Relaxed structures: amorphous SiO2/HfO2 with an oxide layer of 75% Pa and 25% Sc

Each slab has the added oxide between SiO2 below and HfO2 above. Learned potentials melted, quenched and relaxed it. DFT then relaxed only its middle, for up to 12 steps.

A slab (Hf24O114Pa6Sc2Si24), relaxed in r2SCAN:
170
Lattice="10.5 0 0 0 10.5 0 0 0 30" pbc="T T F"
O 7.79 6.24 5.478
O 4.939 6.402 5.53
O 10.41 6.859 5.468
O 6.233 4.165 5.703
O 9.533 4.225 5.809
O 0.733 9.463 5.839
O 2.525 7.428 5.853
O 2.498 0.951 6.018
Si 6.339 5.727 6.033
O 10.414 1.648 6.125
O 7.831 2.153 6.1
Si 9.263 5.832 6.061
Si 0.988 7.881 6.189
O 5.089 1.95 6.262
Si 1.001 0.464 6.466
Si 9.294 2.764 6.534
Si 6.422 2.822 6.571
Si 3.802 6.824 6.645
Si 3.625 1.691 6.93
O 2.949 3.075 7.417
O 6.349 5.993 7.64
O 4.55 7.909 7.61
O 3.467 5.588 7.678
O 9.305 6.053 7.685
O 0.857 7.606 7.791
O 1.061 4.887 8.028
O 0.977 0.293 8.072
O 7.126 8.416 8.115
O 3.947 0.714 8.163
O 9.174 3.035 8.158
O 6.599 3.22 8.158
Si 2.572 4.368 8.291
Si 5.906 7.375 8.345
Si 0.24 6.236 8.421
O 9.079 9.995 8.803
O 6.504 0.295 8.908
Si 7.905 3.385 9.135
Si 7.565 9.588 9.134
Si 0.065 10.349 9.309
Si 4.959 0.534 9.385
O 3.002 4.305 9.874
O 7.97 4.841 9.926
O 5.654 7.207 9.922
O 0.239 6.372 9.997
O 0.808 9.203 10.192
O 4.468 9.742 10.239
O 10.341 1.095 10.303
O 4.677 1.796 10.38
O 7.832 2.337 10.362
O 7.438 9.025 10.664
Si 6.423 7.858 11.182
O 2.087 1.512 11.369
Si 3.217 4.668 11.483
Si 8.029 5.244 11.503
Si 0.419 6.081 11.57
Si 0.55 1.2 11.734
Si 3.661 1.776 11.658
O 7.273 6.65 11.834
Si 1.153 8.933 11.764
Si 4.188 9.504 11.825
O 1.693 5.147 11.916
O 9.566 5.321 12.011
O 4.359 5.649 12.045
O 2.747 8.82 12.015
Sc 8.022 2.306 12.291
O 3.644 3.263 12.252
O 0.489 7.553 12.252
O 5.391 8.494 12.281
O 4.191 0.487 12.539
O 7.287 4.188 12.504
O 0.548 10.251 12.545
O 10.075 2.132 12.615
Pa 5.674 5.493 13.94
O 7.805 1.276 13.963
O 2.113 6.403 14.451
O 7.01 6.844 14.537
Sc 9.875 1.375 14.607
O 4.145 4.373 14.811
O 0.759 2.732 15.029
O 9.572 5.023 15.042
O 4.683 6.971 15.298
Pa 1.087 4.774 15.432
Si 3.087 7.019 15.616
O 6.584 4.212 15.706
O 8.076 9.524 15.708
O 0.437 0.236 15.846
Hf 7.115 0.847 15.922
O 5.601 9.84 15.913
O 2.753 8.552 15.95
O 8.794 2.223 16.205
Pa 6.762 8.107 16.404
O 5.303 1.754 16.575
Hf 8.477 4.341 16.558
O 2.735 5.887 16.795
O 2.506 2.943 16.946
Pa 4.579 3.849 16.888
O 0.463 7.166 16.869
Hf 1.086 9.094 16.903
O 7.95 6.358 17.027
O 0.065 4.112 17.231
Pa 0.74 1.877 17.476
Hf 4.531 0.055 17.62
O 2.521 0.091 17.716
O 7.349 0.442 17.891
O 5.227 5.578 17.864
O 5.241 8.752 18.249
O 0.076 10.291 18.325
O 8.187 8.476 18.414
Hf 1.335 6.457 18.564
O 8.261 4.471 18.672
O 1.82 8.368 18.803
O 5.159 3.329 18.896
O 9.602 1.999 19.025
Hf 8.325 6.561 19.032
O 2.1 4.702 19.07
O 4.792 0.756 19.436
Pa 8.527 10.321 19.515
O 1.735 1.637 19.616
O 10.178 6.508 19.591
Hf 5.186 5.29 19.869
Hf 1.706 10.054 19.928
O 6.609 6.746 20.08
O 3.982 6.786 20.168
Hf 8.664 3.263 20.273
Hf 5.143 8.404 20.291
O 7.411 1.626 20.412
Hf 1.85 3.407 20.45
Hf 5.51 2.224 20.523
O 3.451 9.501 20.838
O 6.939 9.468 20.772
O 10.439 9.841 20.816
O 3.779 3.893 20.924
O 10.465 3.976 20.882
O 6.773 4.082 20.858
O 1.751 2.874 22.511
O 5.249 2.873 22.511
O 8.75 2.874 22.512
O 1.748 8.124 22.512
O 5.25 8.124 22.514
O 8.75 8.124 22.514
O 1.751 0.149 22.707
O 5.253 0.148 22.706
O 8.75 0.148 22.711
O 1.753 5.399 22.704
O 5.25 5.399 22.707
O 8.751 5.397 22.71
Hf 0.002 4.285 22.995
Hf 3.501 4.285 22.996
Hf 6.999 4.285 22.996
Hf 0.001 9.534 22.998
Hf 3.501 9.536 22.996
Hf 7 9.535 23
Hf 1.752 1.621 24.094
Hf 5.251 1.62 24.094
Hf 8.751 1.62 24.096
Hf 1.752 6.869 24.094
Hf 5.25 6.87 24.096
Hf 8.752 6.87 24.097
O 0.001 0.472 24.521
O 3.502 0.473 24.521
O 7 0.472 24.525
O 0.001 2.911 24.465
O 3.5 2.913 24.467
O 6.997 2.912 24.466
O 0.004 5.72 24.52
O 3.501 5.722 24.523
O 6.999 5.723 24.52
O 0.001 8.16 24.469
O 3.497 8.163 24.466
O 7 8.162 24.472

A slab (Hf24O114Pa6Sc2Si24), relaxed in r2SCAN:
170
Lattice="10.5 0 0 0 10.5 0 0 0 29" pbc="T T F"
O 7.074 5.351 5.108
O 8.519 3.264 5.179
O 4.987 6.878 5.268
O 9.658 9.838 5.3
O 0.181 1.954 5.448
O 5.812 2.971 5.546
O 0.359 4.674 5.46
O 2.232 6.563 5.538
O 10.15 7.222 5.471
O 7.643 7.976 5.549
O 3.707 4.437 5.583
Si 7.146 3.866 5.777
Si 6.57 6.749 5.758
Si 9.993 3.36 5.871
Si 3.713 6.039 5.931
Si 0.732 6.16 6.04
Si 9.18 8.419 5.975
Si 0.029 0.477 6.099
O 3.584 1.677 6.191
Si 4.358 3.107 6.28
O 1.559 10.446 6.308
Si 2.772 0.63 7.15
O 6.54 6.491 7.347
O 7.267 3.893 7.401
O 9.779 0.637 7.544
O 9.819 3.483 7.482
O 3.912 6.239 7.535
O 9.44 8.628 7.594
O 0.684 6.24 7.669
O 3.672 9.899 7.751
O 4.418 3.445 7.85
O 2.139 1.494 8.378
Si 8.556 4.02 8.356
Si 5.299 6.483 8.359
Si 9.726 9.904 8.62
O 8.817 5.601 8.679
O 5.336 7.994 8.893
Si 10.349 6.125 9.065
Si 4.273 9.195 9.077
Si 4.523 3.897 9.367
O 5.264 5.335 9.511
O 0.499 9.882 9.63
O 8.187 3.172 9.679
O 8.452 10.001 9.663
Si 2.162 2.248 9.818
O 3.01 3.667 9.858
O 10.294 7.517 9.864
O 3.067 8.473 9.881
O 4.99 10.312 9.93
O 5.475 2.853 10.214
O 0.594 5.23 10.209
O 0.639 2.495 10.265
Si 7.071 2.723 10.739
Si 0.188 8.759 10.784
O 6.994 1.142 11.052
O 2.799 1.409 11.078
Sc 4.8 1.033 11.312
Si 8.191 10.293 11.291
Si 2.967 8.019 11.421
O 2.679 6.429 11.471
Si 1.26 5.6 11.666
O 9.257 0.936 11.806
O 1.502 8.734 11.79
O 9.484 9.035 11.821
O 7.052 3.641 12.05
Pa 0.424 1.986 12.308
O 7.079 9.5 12.267
O 4.115 8.572 12.398
O 1.656 4.252 12.478
O 0.338 6.521 12.642
O 9.461 3.313 12.956
O 5.037 0.741 13.325
Si 7.936 3.589 13.428
O 0.524 0.07 13.731
Pa 5.753 8.979 13.857
Pa 0.305 8.337 13.957
O 7.938 5.052 14.11
O 7.325 2.393 14.348
O 1.134 2.601 14.254
O 3.979 3.147 14.286
Si 4.296 1.595 14.514
O 5.607 7.164 14.552
Pa 2.127 4.411 14.744
O 2.959 0.762 14.826
O 1.964 7.287 14.831
O 9.219 7.504 14.86
O 7.185 9.845 15.465
O 3.7 5.519 15.682
Pa 1.044 0.971 15.761
O 9.513 1.575 15.844
O 0.264 5.01 15.762
Hf 8.848 5.725 15.75
O 5.208 1.22 15.878
O 4.142 9.178 15.884
Hf 7.587 1.313 15.992
O 0.565 9.309 16.068
Hf 5.701 5.59 16.252
O 7.392 4.216 16.382
O 7.258 6.803 16.539
Hf 3.046 7.458 16.528
O 1.907 3.189 16.554
Si 4.454 0.019 16.799
Sc 7.515 8.665 17.288
O 4.791 6.94 17.49
O 3.235 0.673 17.591
O 9.303 7.75 17.823
O 5.682 10.005 17.763
O 0.741 0.802 17.89
O 9.196 5.24 17.914
O 2.005 5.98 17.89
O 8.825 10.188 17.919
O 7.399 1.94 17.963
O 5.716 4.706 18.145
O 2.192 8.503 18.074
Pa 0.779 4.144 18.162
Hf 0.199 9.188 18.158
Hf 7.619 3.916 18.327
O 9.48 2.945 19.022
O 6.852 7.929 19.206
O 2.005 2.944 19.294
Hf 2.169 1.02 19.404
Hf 8.91 1.039 19.4
Hf 5.454 6.295 19.453
Hf 9.218 6.627 19.528
Hf 2.307 7.041 19.658
Hf 5.529 9.505 19.689
O 0.354 7.885 19.787
O 4.173 7.966 19.813
O 0.271 0.08 20.029
O 7.439 5.348 19.971
O 0.322 5.354 19.981
O 3.846 0.09 20.09
O 7.273 0.057 20.116
O 3.704 5.492 20.067
O 5.572 1.349 21.702
O 2.067 1.352 21.703
O 9.07 1.352 21.706
O 2.067 6.603 21.704
O 5.572 6.599 21.7
O 9.072 6.6 21.7
O 2.07 4.074 21.899
O 5.57 4.072 21.893
O 9.071 4.072 21.901
O 2.069 9.325 21.901
O 5.571 9.321 21.896
O 9.069 9.323 21.896
Hf 0.321 5.189 22.188
Hf 3.82 5.188 22.184
Hf 7.321 5.187 22.182
Hf 0.318 10.439 22.188
Hf 3.821 10.437 22.185
Hf 7.32 10.439 22.186
Hf 2.07 2.601 23.288
Hf 5.57 2.601 23.285
Hf 9.069 2.601 23.292
Hf 5.571 7.849 23.285
Hf 2.069 7.851 23.289
Hf 9.069 7.85 23.286
O 0.32 1.306 23.663
O 3.819 1.304 23.657
O 7.32 1.306 23.662
O 0.32 3.749 23.715
O 3.821 3.746 23.711
O 7.316 3.749 23.713
O 0.318 6.556 23.663
O 3.822 6.554 23.658
O 7.321 6.555 23.655
O 0.317 8.999 23.713
O 3.821 8.996 23.712
O 7.319 8.998 23.713

A slab (Hf24O114Pa6Sc2Si24), relaxed in r2SCAN:
170
Lattice="10.5 0 0 0 10.5 0 0 0 29" pbc="T T F"
O 1.726 0.815 5.009
O 8.563 4.352 5.063
O 8.873 7.211 5.142
O 9.904 9.843 5.13
O 4.494 1.259 5.208
O 7.326 1.817 5.333
O 9.898 2.016 5.367
O 2.766 3.223 5.39
O 5.592 3.574 5.614
Si 0.227 0.651 5.671
Si 2.967 1.622 5.701
Si 8.563 2.838 5.748
Si 8.208 5.837 5.719
O 6.58 5.995 5.671
Si 5.797 2.002 5.876
O 1.761 5.754 5.895
Si 9.53 8.482 5.958
Si 2.728 4.519 6.344
Si 5.654 4.928 6.48
O 0.451 7.987 6.512
O 4.114 5.325 6.605
Si 1.43 6.865 7.046
O 8.553 8.902 7.171
O 0.432 0.506 7.287
O 2.876 1.287 7.296
O 8.64 5.703 7.29
O 5.712 1.647 7.447
O 8.455 3.114 7.362
O 2.737 7.598 7.676
O 2.188 3.916 7.759
O 6.353 4.644 7.926
Si 7.969 4.474 8.136
Si 1.719 0.686 8.271
O 0.811 6.047 8.298
O 6.681 10.021 8.589
Si 8.082 9.222 8.669
Si 5.92 0.909 8.855
Si 1.755 4.913 8.969
Si 3.504 7.131 9.041
O 5.094 7.407 9.007
O 1.529 9.793 9.102
O 3.173 5.579 9.404
O 9.281 10.03 9.374
O 1.432 1.785 9.468
O 7.635 7.917 9.548
O 4.526 0.476 9.629
O 8.613 4.434 9.609
O 6.773 1.782 9.934
Si 0.193 9.569 10.058
O 0.874 4.404 10.189
Si 6.166 7.719 10.209
O 2.922 7.901 10.326
O 0.046 8.069 10.53
Si 9.81 4.256 10.718
Si 0.737 1.717 10.942
O 5.698 9.065 11.023
O 9.931 2.662 11.105
Si 4.697 10.338 11.133
O 0.38 0.165 11.284
O 6.196 6.489 11.261
Si 6.584 2.075 11.522
O 6.182 3.623 11.662
O 9.587 5.3 11.905
Si 2.975 8.213 11.882
O 3.337 9.829 11.872
O 5.339 1.042 12.034
O 1.848 2.05 12.122
O 3.549 4.185 12.058
Sc 10.196 7.182 12.198
O 7.687 1.631 12.575
Pa 5.302 5.201 12.707
O 4.014 7.265 12.718
O 1.637 7.788 12.729
Si 2.564 3.298 12.927
O 9.115 8.328 13.341
O 1.375 4.164 13.555
Sc 6.849 0.617 14.047
O 3.318 2.477 14.136
O 5.671 9.488 14.193
O 6.071 3.923 14.42
Hf 2.732 7.028 14.447
Pa 1.826 0.541 14.479
O 4.022 5.451 14.483
O 3.021 9.326 14.453
Si 9.282 9.035 14.767
O 0.272 9.734 14.848
O 1.004 6.244 15.044
O 0.714 2.096 15.217
O 8.194 10.178 15.168
O 5.583 1.292 15.53
Pa 0.624 4.27 15.549
Pa 4.772 3.346 15.85
O 9.154 7.866 15.93
Pa 4.789 9.501 15.943
O 3.009 0.566 16.32
O 9.175 4.55 16.34
O 3.239 7.676 16.266
O 2.668 4.259 16.433
O 6.126 7.848 16.385
O 5.671 4.616 17.461
Pa 7.846 8.014 17.525
O 6.701 2.373 17.908
O 9.22 2.385 17.936
O 3.95 2.574 17.928
Hf 7.935 4.092 17.886
O 9.145 9.771 17.934
O 6.49 9.941 17.86
O 1.237 5.972 17.987
O 1.384 9.574 18.044
Hf 2.447 7.74 18.087
O 1.466 2.578 18.177
Hf 2.64 0.845 18.334
O 7.508 6.063 18.303
O 3.919 9.242 18.276
Hf 8.027 0.852 18.411
Hf 2.748 4.383 18.486
O 3.771 6.355 18.72
Hf 5.628 5.799 19.335
O 9.428 7.716 19.335
O 9.422 4.406 19.36
Hf 0.01 2.562 19.538
Hf 5.356 2.573 19.487
Hf 0.011 9.544 19.504
Hf 0.028 6.061 19.604
Hf 5.392 9.68 19.567
O 4.155 0.848 19.715
O 6.261 7.813 19.797
O 9.391 0.804 19.919
O 4.234 4.214 19.863
O 1.396 0.761 20
O 6.702 0.789 20.031
O 6.776 4.141 19.962
O 1.399 4.319 20.048
O 1.442 7.78 19.998
O 0.264 2.52 21.653
O 5.514 2.521 21.659
O 0.262 6.022 21.655
O 5.511 6.023 21.66
O 0.261 9.52 21.654
O 5.51 9.521 21.66
O 2.793 2.521 21.853
O 8.041 2.522 21.857
O 2.79 6.021 21.854
O 8.039 6.024 21.858
O 2.789 9.522 21.854
O 8.038 9.522 21.857
Hf 1.678 0.772 22.137
Hf 6.928 0.772 22.145
Hf 1.68 4.27 22.138
Hf 6.929 4.272 22.143
Hf 1.677 7.771 22.138
Hf 6.926 7.773 22.147
Hf 4.264 2.52 23.244
Hf 9.516 2.521 23.241
Hf 4.262 6.02 23.244
Hf 9.515 6.022 23.241
Hf 4.261 9.521 23.244
Hf 9.515 9.521 23.241
O 0.31 0.772 23.609
O 5.559 0.771 23.617
O 0.31 4.269 23.609
O 5.559 4.271 23.614
O 0.31 7.772 23.612
O 5.558 7.771 23.619
O 3.117 0.772 23.667
O 8.369 0.772 23.67
O 3.118 4.271 23.668
O 8.371 4.274 23.669
O 3.117 7.771 23.666
O 8.37 7.773 23.67

A slab (Hf24O114Pa6Sc2Si24), relaxed in r2SCAN:
170
Lattice="10.5 0 0 0 10.5 0 0 0 30" pbc="T T F"
O 9.453 1.031 5.497
O 2.692 1.472 5.51
O 0.976 9.902 5.489
O 3.265 4.152 5.732
O 9.105 8.671 5.696
O 3.424 9.337 5.683
O 4.354 6.725 5.755
O 8.498 3.562 5.879
Si 9.963 10.041 6.009
O 0.69 3.065 6.128
Si 2.359 10.477 6.104
O 5.934 4.643 6.167
O 8.193 6.123 6.223
Si 9.647 2.476 6.292
Si 2.338 2.895 6.26
Si 4.397 5.188 6.37
Si 4.208 8.184 6.502
Si 7.524 4.675 6.607
Si 8.807 7.499 6.829
O 5.645 8.907 6.781
O 9.979 10.101 7.631
O 2.252 0.192 7.737
O 10.143 7.243 7.692
O 2.799 2.696 7.817
O 9.347 2.107 7.855
O 3.961 5.355 7.939
O 3.351 7.867 7.856
O 7.769 8.031 7.936
O 7.481 0.161 7.983
Si 6.704 9.219 7.966
O 7.533 4.379 8.194
Si 9.003 0.622 8.412
Si 2.952 1.328 8.681
Si 3.072 6.487 8.691
O 1.5 6.109 8.824
O 4.458 0.77 8.945
Si 0.344 7.153 9.137
O 5.804 9.015 9.296
Si 7.501 4.002 9.782
O 1.118 8.396 9.863
O 9.281 0.519 9.972
O 2.093 1.573 10.014
O 6.795 2.556 10.02
Si 4.885 10.114 10.028
O 9.899 6.341 10.173
O 9.02 3.858 10.293
O 3.332 6.958 10.258
O 1.02 4.082 10.421
O 3.524 9.517 10.66
Si 10.149 4.87 10.813
O 6.876 5.083 10.84
Si 2.483 8.266 10.823
Si 1.459 2.647 11.027
O 5.885 0.27 11.098
Si 6.646 1.655 11.38
Si 9.521 0.846 11.539
O 0.192 1.964 11.747
O 4.618 4.872 11.966
O 8.101 1.42 12.07
O 2.63 2.999 12.082
Si 6.161 5.295 12.287
O 9.984 10.05 12.339
O 10.161 5.126 12.419
O 1.956 8.276 12.357
O 5.748 2.397 12.464
O 6.249 6.879 12.709
Si 3.394 4.226 12.754
O 2.446 5.428 13.294
Sc 0.81 9.412 13.508
O 6.679 4.546 13.663
O 3.949 3.581 14.181
Pa 0.491 5.811 14.209
Si 5.996 7.318 14.247
O 5.743 8.907 14.332
Hf 5.836 2.747 14.364
O 10.266 7.932 14.534
O 1.458 0.554 14.709
O 5.146 0.943 14.896
O 4.783 6.443 14.887
O 9.27 4.857 15.079
O 8.326 10.184 15.096
O 7.281 7.004 15.24
O 1.419 4.271 15.351
O 7.554 2.602 15.528
Si 5.158 9.934 15.45
O 1.947 6.843 15.69
Pa 3.39 5.106 15.765
Sc 8.79 8.301 15.832
O 3.702 9.36 15.885
Pa 7.719 4.925 16.3
Pa 1.896 1.44 16.416
O 5.461 3.901 16.366
Pa 8.244 0.916 16.632
O 6.128 9.964 16.796
O 10.225 1.944 16.857
Hf 2.586 8.209 17.094
O 3.008 3.416 17.229
O 8.998 6.583 17.227
O 1.494 10.004 17.235
O 9.209 9.636 17.348
O 4.005 1.117 17.508
O 3.7 6.368 17.512
O 8.492 3.794 17.87
Pa 4.74 2.896 18.361
O 0.999 7.944 18.4
O 6.533 1.425 18.563
O 1.286 1.542 18.699
O 3.847 8.632 18.683
Hf 5.276 10.061 18.727
O 0.602 4.742 18.762
O 5.89 4.951 18.795
Hf 10.129 2.906 18.914
O 6.345 8.187 18.858
Hf 0.156 9.893 18.876
Hf 10.155 6.608 18.999
O 9.163 0.987 19.233
Hf 4.786 6.773 19.159
O 9.369 8.553 19.762
O 3.297 3.232 19.93
O 4.107 0.66 19.974
O 8.451 6.221 20.028
O 3.434 6.078 20.308
Hf 2.33 1.368 20.442
Hf 7.522 1.471 20.375
O 8.646 3.234 20.367
Hf 7.205 4.715 20.368
Hf 1.945 4.835 20.404
Hf 7.559 8.103 20.41
O 6.606 10.063 20.593
O 0.998 10.284 20.686
O 0.842 2.989 20.815
O 6.106 2.962 20.769
O 0.635 6.329 20.823
O 6.111 6.546 20.882
O 2.044 1.285 22.485
O 7.295 1.284 22.487
O 2.044 4.779 22.483
O 7.293 4.781 22.488
O 2.042 8.284 22.481
O 7.291 8.282 22.486
O 4.766 1.28 22.675
O 10.016 1.287 22.682
O 4.765 4.777 22.68
O 10.014 4.783 22.679
O 4.764 8.278 22.677
O 10.014 8.284 22.681
Hf 0.633 3.035 22.969
Hf 5.883 3.029 22.968
Hf 0.628 6.533 22.965
Hf 5.879 6.528 22.969
Hf 0.63 10.035 22.967
Hf 5.881 10.03 22.968
Hf 3.298 1.278 24.069
Hf 8.546 1.284 24.072
Hf 3.295 4.776 24.069
Hf 8.546 4.781 24.072
Hf 3.292 8.278 24.066
Hf 8.543 8.282 24.071
O 2.003 3.033 24.445
O 7.252 3.032 24.445
O 1.998 6.534 24.436
O 7.248 6.535 24.444
O 2 10.03 24.44
O 7.249 10.032 24.443
O 4.445 3.025 24.494
O 9.695 3.035 24.498
O 4.439 6.527 24.493
O 9.691 6.531 24.494
O 4.442 10.029 24.49
O 9.691 10.034 24.493

A slab (Hf24O114Pa6Sc2Si24), relaxed in r2SCAN:
170
Lattice="10.5 0 0 0 10.5 0 0 0 30" pbc="T T F"
O 9.097 1.572 5.455
O 8.231 4.339 5.544
O 7.171 6.848 5.545
O 8.261 9.441 5.601
O 0.413 10.182 5.845
Si 9.341 0.075 6.106
Si 8.939 3.014 6.247
O 5.529 4.785 6.216
Si 7.1 5.345 6.226
Si 7.196 8.347 6.233
O 3.192 10.084 6.196
O 5.653 8.899 6.251
O 5.599 0.946 6.43
O 2.897 3.779 6.668
O 10.487 3.394 6.758
Si 4.717 10.113 6.816
Si 1.708 10.411 6.828
O 1.726 1.472 7.267
O 7.702 2.66 7.271
Si 1.526 3.075 7.332
Si 4.393 4.19 7.274
Si 6.295 1.896 7.568
O 9.164 0.213 7.724
O 7.541 5.536 7.785
O 7.702 8.119 7.763
O 5.116 2.912 7.97
O 1.435 9.415 8.085
O 4.487 10.1 8.425
O 4.138 5.215 8.507
Si 7.386 6.855 8.729
O 6.744 0.899 8.759
O 1.603 3.578 8.865
Si 8.28 0.438 9.044
Si 2.831 9.705 9.126
O 5.848 6.997 9.228
Si 4.93 5.794 9.825
O 9.095 1.567 9.887
O 8.421 9.577 9.928
O 8.387 6.926 9.973
O 2.774 8.305 10.013
O 2.517 0.495 10.051
O 0.213 8.017 10.088
Si 1.121 4.089 10.283
O 1.533 5.675 10.284
O 10.026 3.982 10.487
O 5.875 4.652 10.459
Si 9.162 8.256 10.489
Si 1.549 7.272 10.588
Si 9.169 2.708 11.022
O 4.156 6.404 11.116
O 1.769 2.943 11.241
O 7.686 3.177 11.323
Si 2.413 1.44 11.408
O 3.947 1.825 11.786
Si 6.617 4.239 11.839
O 9.113 8.308 12.078
O 1.745 7.338 12.198
O 9.831 2.192 12.403
O 1.768 0.556 12.578
O 7.217 5.454 12.717
Pa 3.968 7.85 12.738
O 5.654 3.457 12.863
Si 4.426 2.503 13.162
O 8.834 0.014 13.383
Si 9.126 8.952 13.533
O 9.914 6.267 13.654
O 5.502 8.479 13.741
Si 9.296 1.528 13.777
O 3.352 3.438 13.955
O 3.4 6.135 14.074
O 2.657 8.71 14.07
O 4.767 1.266 14.154
Hf 1.217 6.921 14.228
O 7.965 2.307 14.262
O 8.036 8.203 14.446
O 0.035 8.743 14.363
Sc 1.448 10.375 14.41
Pa 8.175 5.851 14.624
Si 2.943 4.726 14.806
O 10.46 1.376 14.902
O 1.356 4.975 14.905
O 9.115 4.142 15.501
Si 4.099 0.969 15.619
O 2.498 1.265 15.558
O 7.018 0.498 15.8
O 6.487 4.505 15.788
Pa 6.408 9.084 15.9
O 4.427 9.962 16.041
O 6.562 6.99 16.105
Pa 7.27 2.589 16.237
O 1.643 7.351 16.24
O 3.466 4.713 16.39
O 9.449 6.446 16.433
O 4.803 2.106 16.579
O 0.76 9.977 16.617
Sc 10.244 8.326 16.812
Hf 0.751 1.378 17.019
O 8.356 9.028 17.104
O 9.353 2.302 17.318
Hf 9.91 4.627 17.275
Hf 6.367 5.646 17.626
Hf 2.648 6.344 17.58
O 1.352 3.41 17.664
Hf 3.503 3.048 17.827
O 8.007 4.517 17.92
O 4.616 6.824 17.987
O 2.585 1.216 18.099
O 6.959 1.774 18.306
O 6.064 9.52 18.31
O 0.85 5.843 18.383
O 5.392 4.068 18.463
O 9.935 8.211 18.96
Hf 7.966 8.787 19.021
O 0.223 1.015 19.063
O 6.972 7.065 19.053
O 2.639 7.723 19.136
O 3.151 4.564 19.259
Pa 8.87 2.035 19.485
O 9.842 3.897 19.473
Hf 5.861 0.634 19.714
O 8.132 0.168 19.773
O 4.192 2.096 19.756
Hf 1.244 4.282 19.881
Pa 4.873 7.914 19.898
Hf 2.373 0.752 20.028
O 4.094 10.002 19.975
Hf 0.942 7.778 20.117
Hf 4.969 3.955 20.423
O 1.631 2.505 20.746
O 6.554 2.546 20.722
O 5.284 5.945 20.684
O 6.446 9.274 20.729
O 1.444 9.571 20.75
O 1.28 5.982 20.865
O 2.965 0.737 22.375
O 8.217 0.745 22.382
O 2.967 4.241 22.376
O 8.217 4.235 22.382
O 2.966 7.739 22.38
O 8.216 7.739 22.381
O 0.438 0.739 22.571
O 5.689 0.74 22.571
O 0.439 4.24 22.573
O 5.689 4.238 22.575
O 0.438 7.74 22.574
O 5.69 7.738 22.575
Hf 1.553 2.49 22.857
Hf 6.806 2.489 22.867
Hf 1.554 5.99 22.863
Hf 6.803 5.988 22.864
Hf 1.554 9.489 22.861
Hf 6.804 9.491 22.862
Hf 4.217 0.738 23.96
Hf 9.469 0.739 23.965
Hf 4.217 4.237 23.963
Hf 9.469 4.238 23.966
Hf 4.218 7.738 23.964
Hf 9.468 7.739 23.965
O 2.923 2.49 24.33
O 8.174 2.492 24.345
O 2.923 5.989 24.338
O 8.174 5.99 24.337
O 2.923 9.493 24.335
O 8.174 9.493 24.335
O 0.117 2.488 24.386
O 5.364 2.487 24.389
O 0.116 5.989 24.388
O 5.365 5.987 24.389
O 0.116 9.489 24.389
O 5.364 9.488 24.386
